Relaxed structures from a DFT study of atomic H adsorbed on bare In0.5Ga0.5As(110)

They can include metastable forms and reference structures, such as a clean host or a free molecule. Learned potentials proposed many of the starting structures, and made any amorphous part.

A slab (As30Ga15HIn15, net moment 1 μB), relaxed in r2SCAN+rVV10 with the first 24 atoms held:
61
Lattice="10.1604 0 0 -0.0606 14.3474 0 0 0 26" pbc="T T F"
As 9.29 2.441 5
As 2.495 7.223 5.001
As 5.863 12.005 5.002
As 2.868 0.101 5.187
As 6.235 4.884 5.186
As 9.6 9.665 5.185
In 0.324 0.246 5.726
In 3.692 5.027 5.726
In 7.057 9.808 5.729
Ga 7.025 2.679 5.833
Ga 0.23 7.46 5.834
Ga 3.598 12.243 5.835
As 5.894 1.146 7.337
In 0.028 3.471 7.277
As 9.26 5.927 7.338
In 3.393 8.253 7.279
As 2.467 10.711 7.339
In 6.761 13.036 7.279
Ga 3.418 1.101 7.382
Ga 6.785 5.884 7.382
Ga -0.008 10.668 7.379
As 2.648 3.445 7.492
As 6.013 8.226 7.495
As 9.381 13.01 7.493
As 5.925 4.767 9.438
As 9.301 9.555 9.435
As 2.486 14.313 9.419
In 6.828 2.305 9.487
As 9.455 2.255 9.505
Ga 3.44 4.688 9.488
In 0.052 7.096 9.488
As 2.679 7.056 9.543
Ga 6.817 9.479 9.483
As 6.057 11.843 9.541
In 3.431 11.863 9.494
Ga 0.014 14.237 9.507
Ga 0.098 3.492 11.478
As 2.548 3.493 11.482
As 5.911 8.316 11.483
As 9.318 13.17 11.549
As 5.987 0.98 11.586
Ga 3.443 8.265 11.588
Ga 6.865 13.013 11.596
In 3.335 0.983 11.714
As 9.44 5.811 11.652
In 6.811 5.858 11.684
As 2.652 10.607 11.658
In 0.012 10.689 11.669
Ga 6.926 2.601 13.081
Ga 0.353 7.419 13.128
In 3.645 5.055 13.232
In 7.07 9.83 13.241
Ga 3.76 12.169 13.174
As 9.327 2.258 13.419
As 2.689 7.399 13.784
As 6.104 12.17 13.793
In 0.121 14.036 13.894
As 6.114 4.668 13.975
As 9.538 9.465 13.954
As 2.786 14.199 14.03
H 9.595 3.259 14.524

A slab (As30Ga15HIn15, net moment 1 μB), relaxed in r2SCAN+rVV10 with the first 24 atoms held:
61
Lattice="10.1604 0 0 -0.0606 14.3474 0 0 0 26" pbc="T T F"
As 9.29 2.441 5
As 2.495 7.223 5.001
As 5.863 12.005 5.002
As 2.868 0.101 5.187
As 6.235 4.884 5.186
As 9.6 9.665 5.185
In 0.324 0.246 5.726
In 3.692 5.027 5.726
In 7.057 9.808 5.729
Ga 7.025 2.679 5.833
Ga 0.23 7.46 5.834
Ga 3.598 12.243 5.835
As 5.894 1.146 7.337
In 0.028 3.471 7.277
As 9.26 5.927 7.338
In 3.393 8.253 7.279
As 2.467 10.711 7.339
In 6.761 13.036 7.279
Ga 3.418 1.101 7.382
Ga 6.785 5.884 7.382
Ga -0.008 10.668 7.379
As 2.648 3.445 7.492
As 6.013 8.226 7.495
As 9.381 13.01 7.493
As 5.938 4.779 9.446
As 9.276 9.533 9.404
As 2.496 14.33 9.443
In 6.836 2.31 9.493
As 9.465 2.26 9.522
Ga 3.453 4.695 9.481
In 0.068 7.091 9.471
As 2.687 7.06 9.539
Ga 6.789 9.472 9.509
As 6.032 11.83 9.529
In 3.407 11.866 9.504
Ga 0.011 14.248 9.488
As 2.541 3.532 11.474
As 9.244 13.091 11.483
As 6.076 0.997 11.63
Ga 0.074 3.437 11.566
As 9.431 5.771 11.591
Ga 3.496 8.245 11.575
As 5.95 8.381 11.554
In 0.025 10.657 11.592
Ga 6.777 12.963 11.603
In 3.45 1.076 11.692
In 6.789 5.9 11.704
As 2.651 10.589 11.678
Ga 7.122 2.602 13.114
Ga 0.459 7.223 13.097
In 0.281 0.278 13.23
Ga 3.69 12.228 13.162
In 3.703 5.017 13.252
As 9.238 9.174 13.592
As 9.462 2.619 13.766
As 2.742 7.379 13.798
As 6.014 12.246 13.817
In 6.477 9.617 13.87
As 6.165 4.655 13.971
As 2.677 14.264 13.975
H 10.062 9.806 14.694

A slab (As30Ga15HIn15, net moment 1 μB), relaxed in r2SCAN+rVV10 with the first 24 atoms held:
61
Lattice="10.1604 0 0 -0.0606 14.3474 0 0 0 26" pbc="T T F"
As 9.29 2.441 5
As 2.495 7.223 5.001
As 5.863 12.005 5.002
As 2.868 0.101 5.187
As 6.235 4.884 5.186
As 9.6 9.665 5.185
In 0.324 0.246 5.726
In 3.692 5.027 5.726
In 7.057 9.808 5.729
Ga 7.025 2.679 5.833
Ga 0.23 7.46 5.834
Ga 3.598 12.243 5.835
As 5.894 1.146 7.337
In 0.028 3.471 7.277
As 9.26 5.927 7.338
In 3.393 8.253 7.279
As 2.467 10.711 7.339
In 6.761 13.036 7.279
Ga 3.418 1.101 7.382
Ga 6.785 5.884 7.382
Ga -0.008 10.668 7.379
As 2.648 3.445 7.492
As 6.013 8.226 7.495
As 9.381 13.01 7.493
As 5.915 4.741 9.402
As 9.292 9.551 9.439
As 2.507 14.341 9.448
In 6.853 2.29 9.497
As 9.471 2.262 9.52
Ga 3.433 4.689 9.483
In 0.039 7.088 9.495
As 2.667 7.051 9.535
Ga 6.806 9.475 9.485
As 6.048 11.839 9.536
In 3.424 11.882 9.484
Ga 0.019 14.246 9.497
As 2.509 3.487 11.444
As 5.894 8.3 11.476
As 9.27 13.109 11.503
As 6.12 1.058 11.648
Ga 0.03 3.405 11.603
In 6.817 5.849 11.618
As 9.435 5.779 11.642
Ga 3.429 8.25 11.576
As 2.641 10.591 11.632
Ga 6.791 13.048 11.588
In 3.503 1.047 11.711
In 0.012 10.652 11.689
Ga 0.287 7.404 13.128
Ga 3.719 12.161 13.142
In 3.474 5.077 13.241
In 7.026 9.838 13.225
In 0.348 0.263 13.278
As 5.948 4.35 13.593
Ga 7.131 2.082 13.678
As 9.522 2.599 13.806
As 2.632 7.44 13.794
As 6.055 12.171 13.788
As 9.488 9.452 13.963
As 2.752 14.208 13.983
H 6.574 1.369 14.942
